Relaxed structures: P63/mmc Nb4AlC3(0001) on I-43d Y2C3(110)

11 cells of Nb4AlC3(0001) on 2 of Y2C3(110), with [5-4-10] along [001]; the film is strained by +4.3% and −2.2% in the plane and −0.6% along its normal. The learned potential PET-MAD placed the film on the substrate, for up to three pairs of terminations. DFT then relaxed up to 6 Å on each side of the interface, with the rest of the substrate held and the rest of the film rigid, and the same atoms of each slab alone.

The interface (11 Al, 81 C, 44 Nb and 32 Y atoms), relaxed in r2SCAN+rVV10:
168
Lattice="4.7462 6.7121 0 -9.4923 6.7121 0 0 0 35.84" pbc="T T F"
Y 0.083 4.449 6.839
Y -2.29 11.161 6.839
Y -8.153 7.722 6.91
Y -1.034 7.722 6.91
C -6.055 6.694 7.202
C 1.065 6.694 7.202
Y -2.125 1.957 7.518
Y -4.498 8.669 7.518
C -1.828 5.644 7.72
C -4.201 12.356 7.72
C -5.195 5.901 7.805
C 1.925 5.901 7.805
C -2.229 4.399 7.916
C -4.602 11.111 7.916
C 0.376 2.728 8.316
C -1.997 9.44 8.316
Y -4.553 3.736 9.076
Y 2.566 3.736 9.076
C 0.853 1.822 9.251
C -1.52 8.534 9.251
Y -3.07 6.638 9.655
Y 4.049 6.638 9.655
Y -6.649 6.818 9.708
Y 0.47 6.818 9.708
C -2.612 1.893 9.771
C -4.985 8.605 9.771
Y -0.946 3.665 10.221
Y -3.319 10.377 10.221
C -5.766 9.004 10.816
C 1.353 9.004 10.816
C -4.936 5.555 10.99
C 2.184 5.555 10.99
C -5.676 4.449 11.144
C 1.444 4.449 11.144
C -1.387 6.011 11.294
C -3.76 12.723 11.294
Y 1.425 2.015 11.921
Y -0.948 8.727 11.921
C -9.284 6.565 12.249
C -2.165 6.565 12.249
Y -4.597 7.796 12.526
Y -3.332 4.395 12.609
Y 2.554 7.711 12.599
Y -5.766 11.151 12.596
C -1.115 3.31 12.874
Y 0.157 5.331 13.05
Y -6.826 5.344 13.15
C -3.041 9.57 13.171
C -0.326 2.526 13.603
C -1.99 9.806 14.03
C 0.106 7.933 14.133
C -6.878 8.261 14.119
C 2.178 5.458 14.21
C -4.577 5.924 14.223
C 1.107 8.806 14.255
C -5.832 9.05 14.357
Y -2.276 7.338 14.488
Y -9.017 7.271 14.578
C -3.789 5.342 15.138
C 3.18 5.653 15.071
Y -1.704 3.089 15.502
Y -3.988 10.016 15.497
C -7.48 5.496 15.839
Y -0.484 10.135 15.871
Y 1.882 3.442 15.953
Y 1.156 6.864 16.181
Y -5.557 7.211 16.197
C -0.247 4.676 16.674
C 0.044 1.602 16.753
C -3.358 7.994 16.815
C -7.149 5.473 17.122
Y -2.428 5.775 17.052
Y -5.032 12.521 17.057
C 1.404 8.949 17.166
C -5.533 9.935 17.448
C -2.438 8.615 17.581
C 0.9 1.751 17.742
C -3.102 3.413 17.776
C -0.108 5.374 17.835
C -6.458 10.797 18.023
Nb -4.02 7.758 19.248
Nb -7.133 9 19.224
Nb -0.643 3.557 19.323
Nb 1.982 5.281 19.317
Nb -6.694 5.854 19.25
Nb 1.518 8.429 19.358
Nb -1.583 9.514 19.353
Nb -4.601 10.76 19.399
Nb -0.14 0.572 19.512
Nb -3.655 4.672 19.462
Nb -0.926 6.519 19.48
C -1.411 1.905 20.522
C 1.228 3.688 20.513
C -4.839 6.149 20.507
C -7.759 7.299 20.523
C -5.212 9.134 20.529
C 0.333 9.763 20.55
C -2.658 10.988 20.495
C -1.767 4.903 20.581
C 3.823 5.533 20.564
C 0.85 6.762 20.604
C -2.236 7.952 20.581
Nb 0.495 2.041 21.832
Nb -2.495 3.265 21.849
Nb -5.554 4.502 21.816
Nb -2.964 6.344 21.831
Nb 2.649 6.942 21.829
Nb -5.969 7.538 21.763
Nb -3.361 9.391 21.833
Nb -6.416 10.589 21.838
Nb -3.786 12.408 21.824
Nb 0.068 5.113 21.865
Nb -0.349 8.19 21.872
C -0.203 0.415 23.167
C -0.648 3.458 23.167
C -3.675 4.691 23.172
C 1.943 5.293 23.163
C -6.69 5.907 23.154
C -1.09 6.51 23.171
C -4.108 7.734 23.158
C 1.507 8.352 23.174
C -7.126 8.951 23.157
C -1.52 9.58 23.175
C -4.545 10.783 23.164
Nb -1.381 1.826 24.483
Nb 1.207 3.657 24.483
Nb -1.813 4.877 24.483
Nb 3.796 5.487 24.483
Nb -4.833 6.097 24.483
Nb 0.776 6.708 24.483
Nb -7.854 7.318 24.483
Nb -2.244 7.928 24.483
Nb -5.265 9.148 24.483
Nb 0.344 9.758 24.483
Nb -2.676 10.979 24.483
C 0.48 2.018 25.781
C -2.54 3.239 25.781
C -5.56 4.459 25.781
C 0.049 5.069 25.781
C -2.971 6.29 25.781
C 2.638 6.9 25.781
C -5.992 7.51 25.781
C -0.383 8.12 25.781
C -3.403 9.341 25.781
C -6.423 10.561 25.781
C -3.834 12.391 25.781
Nb -0.249 0.384 26.943
Nb -0.68 3.435 26.943
Nb -3.7 4.655 26.943
Nb 1.909 5.265 26.943
Nb -6.721 5.875 26.943
Nb -1.112 6.486 26.943
Nb -4.132 7.706 26.943
Nb 1.477 8.316 26.943
Nb -7.152 8.926 26.943
Nb -1.543 9.536 26.943
Nb -4.563 10.757 26.943
Al -1.409 1.787 29.142
Al 1.18 3.618 29.142
Al -1.84 4.838 29.142
Al 3.769 5.448 29.142
Al -4.861 6.058 29.142
Al 0.749 6.669 29.142
Al -7.881 7.279 29.142
Al -2.272 7.889 29.142
Al -5.292 9.109 29.142
Al 0.317 9.72 29.142
Al -2.703 10.94 29.142

The strained slab of P63/mmc Nb4AlC3(0001) alone (11 Al, 33 C and 44 Nb atoms), relaxed in r2SCAN+rVV10:
88
Lattice="4.7462 6.7121 0 -9.4923 6.7121 0 0 0 23.04" pbc="T T F"
Nb -0.299 0.406 6.655
Nb -0.731 3.457 6.655
Nb -3.751 4.677 6.655
Nb 1.858 5.287 6.655
Nb -6.771 5.898 6.655
Nb -1.162 6.508 6.655
Nb -4.183 7.728 6.655
Nb 1.427 8.338 6.655
Nb -7.203 8.948 6.655
Nb -1.594 9.559 6.655
Nb -4.614 10.779 6.655
C -1.465 1.817 7.763
C 1.123 3.647 7.763
C -1.897 4.868 7.763
C 3.712 5.478 7.763
C -4.917 6.088 7.763
C 0.692 6.698 7.763
C -7.938 7.308 7.763
C -2.328 7.918 7.763
C -5.349 9.139 7.763
C 0.261 9.749 7.763
C -2.76 10.969 7.763
Nb 0.391 2.011 9.087
Nb -2.629 3.232 9.087
Nb -5.649 4.452 9.087
Nb -0.04 5.062 9.087
Nb -3.06 6.282 9.087
Nb 2.549 6.893 9.087
Nb -6.081 7.503 9.087
Nb -0.471 8.113 9.087
Nb -3.492 9.333 9.087
Nb -6.512 10.554 9.087
Nb -3.923 12.384 9.087
C -0.335 0.372 10.42
C -0.766 3.423 10.42
C -3.786 4.644 10.42
C 1.823 5.254 10.42
C -6.806 5.864 10.42
C -1.197 6.474 10.42
C -4.218 7.694 10.42
C 1.391 8.305 10.42
C -7.238 8.915 10.42
C -1.629 9.525 10.42
C -4.649 10.745 10.42
Nb -1.497 1.787 11.732
Nb 1.092 3.618 11.732
Nb -1.928 4.838 11.732
Nb 3.681 5.448 11.732
Nb -4.949 6.058 11.732
Nb 0.661 6.668 11.732
Nb -7.969 7.279 11.732
Nb -2.36 7.889 11.732
Nb -5.38 9.109 11.732
Nb 0.229 9.719 11.732
Nb -2.791 10.94 11.732
C 0.365 1.979 13.03
C -2.655 3.199 13.03
C -5.676 4.42 13.03
C -0.066 5.03 13.03
C -3.087 6.25 13.03
C 2.522 6.861 13.03
C -6.107 7.471 13.03
C -0.498 8.081 13.03
C -3.518 9.301 13.03
C -6.538 10.522 13.03
C -3.95 12.352 13.03
Nb -0.364 0.344 14.192
Nb -0.795 3.395 14.192
Nb -3.816 4.616 14.192
Nb 1.793 5.226 14.192
Nb -6.836 5.836 14.192
Nb -1.227 6.446 14.192
Nb -4.247 7.667 14.192
Nb 1.362 8.277 14.192
Nb -7.268 8.887 14.192
Nb -1.658 9.497 14.192
Nb -4.679 10.718 14.192
Al -1.524 1.748 16.391
Al 1.065 3.578 16.391
Al -1.956 4.799 16.391
Al 3.654 5.409 16.391
Al -4.976 6.019 16.391
Al 0.633 6.63 16.391
Al -7.996 7.24 16.391
Al -2.387 7.85 16.391
Al -5.407 9.07 16.391
Al 0.202 9.68 16.391
Al -2.819 10.901 16.391

The interface (11 Al, 81 C, 44 Nb and 32 Y atoms), relaxed in r2SCAN+rVV10:
168
Lattice="4.7462 6.7121 0 -9.4923 6.7121 0 0 0 38.4" pbc="T T F"
C -7.323 6.051 7.565
C -0.204 6.051 7.565
Y -5.449 7.494 7.691
Y 1.671 7.494 7.691
C -1.228 5.475 8.015
C -3.601 12.187 8.015
C -0.785 0.905 8.545
C -3.159 7.617 8.545
C -0.558 2.155 8.67
C -2.931 8.867 8.67
C -6.404 9.329 8.751
C 0.715 9.329 8.751
Y -3.277 5.229 9.292
Y -5.65 11.941 9.292
Y 0.207 4.308 9.783
C -5.49 6.524 9.826
C 1.629 6.524 9.826
Y -8.086 7.643 9.821
Y -0.967 7.643 9.821
Y -2.166 11.02 9.783
C -6.841 9.821 9.876
C 0.278 9.821 9.876
Y -2.169 2.066 10.62
Y -4.542 8.778 10.62
C -5.032 6.022 10.987
C 2.087 6.022 10.987
C -1.445 5.675 11.131
C -3.818 12.387 11.131
C -2.044 4.46 11.266
C -4.417 11.172 11.266
C 0.304 2.459 11.56
C -2.069 9.171 11.56
Y -4.541 3.734 12.209
Y 2.578 3.734 12.209
C 0.958 1.819 12.519
C -1.415 8.531 12.519
Y -6.648 6.712 12.786
Y -3.088 6.712 12.786
Y 0.472 6.712 12.786
Y 4.031 6.712 12.786
C -2.582 1.825 13.042
C -4.955 8.537 13.042
Y -0.972 3.703 13.385
Y -3.355 10.404 13.388
C -3.347 2.37 13.993
C -5.771 9.043 13.981
C -5.743 4.5 14.244
C 1.323 4.544 14.191
C -5.103 5.679 14.406
C 1.992 5.674 14.48
C -1.534 5.928 14.461
C -3.903 12.589 14.474
Y 1.368 2.027 15.118
Y -1.02 8.711 15.108
C -9.331 6.652 15.343
C -2.184 6.584 15.465
Y -3.379 4.366 15.636
Y -4.569 7.723 15.608
Y 2.597 7.737 15.637
Y -5.725 11.099 15.728
C -3.375 9.848 15.924
C -0.939 3.167 15.972
Y -6.954 5.356 16.198
Y 0.096 5.443 16.206
C -2.491 9.534 16.927
C -0.104 2.807 16.976
C -6.731 7.659 17.015
C 0.413 7.741 17.031
C -6.271 8.88 17.114
C 0.962 8.937 17.074
C -4.149 5.315 17.796
C 3.51 5.227 18.025
Y -2.264 6.97 18.033
Y -9.169 7.015 18.159
Y -2.017 3.539 18.41
Y -4.368 10 18.435
Y -0.697 9.977 18.396
Y 1.723 3.54 18.472
C -3.967 5.431 19.128
C -5.795 11.756 19.419
Nb -3.013 5.859 21.025
Nb 2.694 6.476 21.015
Nb -6.006 7.167 21.035
Nb -3.883 12.011 21.012
Nb 0.481 1.696 21.103
Nb -0.006 4.717 21.088
Nb -0.374 7.733 21.104
Nb -3.306 8.928 21.133
Nb -6.345 10.267 21.124
Nb -2.505 2.792 21.19
Nb -5.504 4.136 21.168
C 1.904 4.905 22.236
C -6.726 5.54 22.188
C -1.107 6.116 22.249
C 4.494 6.723 22.222
C -4.152 7.314 22.2
C 1.462 7.908 22.243
C -7.134 8.546 22.209
C -4.501 10.376 22.25
C -0.652 3.082 22.273
C -3.661 4.259 22.282
C -1.483 9.159 22.258
Nb -1.418 1.417 23.544
Nb 1.2 3.246 23.546
Nb -1.824 4.477 23.548
Nb -4.851 5.708 23.548
Nb 0.779 6.307 23.544
Nb -7.862 6.903 23.513
Nb -2.27 7.511 23.536
Nb -5.28 8.739 23.529
Nb -2.693 10.59 23.535
Nb 0.314 9.346 23.569
Nb -5.711 11.797 23.551
C 0.468 1.614 24.87
C -2.548 2.83 24.889
C -5.574 4.055 24.88
C 0.042 4.66 24.883
C -2.997 5.889 24.879
C 2.629 6.489 24.875
C -6.014 7.109 24.867
C -0.405 7.71 24.879
C -3.416 8.941 24.872
C -6.43 10.155 24.876
C -3.848 11.992 24.872
Nb -0.693 3.027 26.192
Nb -3.713 4.247 26.192
Nb 1.896 4.857 26.192
Nb -6.734 5.467 26.192
Nb -1.125 6.078 26.192
Nb 4.484 6.688 26.192
Nb -4.145 7.298 26.192
Nb 1.464 7.908 26.192
Nb -7.165 8.518 26.192
Nb -1.556 9.128 26.192
Nb -4.576 10.349 26.192
C -1.42 1.388 27.49
C 1.169 3.219 27.49
C -1.852 4.439 27.49
C -4.872 5.66 27.49
C 0.737 6.27 27.49
C -7.892 6.88 27.49
C -2.283 7.49 27.49
C -5.303 8.71 27.49
C 0.306 9.321 27.49
C -2.715 10.541 27.49
C -5.735 11.761 27.49
Nb 0.44 1.584 28.652
Nb -2.581 2.805 28.652
Nb -5.601 4.025 28.652
Nb 0.008 4.635 28.652
Nb -3.012 5.856 28.652
Nb 2.597 6.466 28.652
Nb -6.032 7.076 28.652
Nb -0.423 7.686 28.652
Nb -3.444 8.906 28.652
Nb -6.464 10.127 28.652
Nb -3.875 11.957 28.652
Al -0.721 2.988 30.851
Al -3.741 4.208 30.851
Al 1.868 4.818 30.851
Al -6.761 5.428 30.851
Al -1.152 6.039 30.851
Al 4.457 6.649 30.851
Al -4.172 7.259 30.851
Al 1.437 7.869 30.851
Al -7.193 8.479 30.851
Al -1.583 9.09 30.851
Al -4.604 10.31 30.851
